Relaxed point defects in MgBi4S7 (C2/m)

Each is one defect in a periodic cell, named by the atoms that it adds and removes. Nearby atoms may have rearranged, and its site needn't be the most stable one. Unless it was free, the lattice is the bulk crystal's, which may come from another functional.

One Bi vacancy (Bi19Mg5S35, net moment 1 μB), relaxed in r2SCAN+rVV10:
59
Lattice="6.4263 -9.8843 -0.0098 0 19.7686 0 -15.8605 19.7686 11.5231" pbc="T T T"
Mg 6.409 -2.021 -0.001
Mg 6.378 5.878 -0.006
Mg -0.076 19.741 0.076
S 1.717 5.89 0.503
S 1.705 13.829 0.532
S 1.736 -2.028 0.596
S 1.733 1.949 0.57
S 1.739 9.874 0.56
Bi 3.632 7.926 1.825
Bi 3.505 -3.942 1.901
Bi 3.618 -0.007 1.929
Bi 3.57 3.95 1.868
Bi 3.694 11.749 1.944
S -1.012 3.946 2.305
S -1.033 7.865 2.304
S -1.021 11.862 2.285
S -1.031 15.8 2.312
S -1 19.704 2.405
S -4.423 11.91 4.02
S -4.293 7.694 4.051
S -4.365 15.824 4.072
S -4.293 19.672 4.13
S -4.542 23.861 4.153
Bi -6.15 13.747 4.771
Bi -6.101 17.762 4.882
Bi -6.141 21.703 4.868
Bi -6.129 25.872 4.93
S -1.578 9.874 5.515
S -1.641 2.131 5.654
S -6.901 8.908 5.907
S -7.934 23.499 5.9
S -7.87 15.836 6.003
Bi -3.315 11.811 6.375
Bi -3.275 7.83 6.518
Bi -3.265 3.955 6.614
Bi -3.267 15.8 6.583
Bi -3.152 19.847 6.636
S -5.594 9.656 7.215
S -4.886 13.977 7.341
S -5.133 6.041 7.423
S -4.946 17.76 7.379
S -5 21.629 7.386
S -8.455 13.789 9.211
S -8.463 17.804 9.214
S -8.473 21.697 9.189
S -8.465 25.685 9.212
S -8.483 9.842 9.293
Bi -13.097 25.692 9.628
Bi -13.027 17.716 9.739
Bi -13.117 21.693 9.716
Bi -13.095 29.655 9.686
Bi -13.134 33.563 9.669
S -11.207 27.636 10.947
S -11.246 15.8 10.98
S -11.225 19.741 11.005
S -11.246 23.704 10.965
S -11.22 31.612 11.026
Mg -9.47 13.833 11.507
Mg -9.447 21.752 11.499
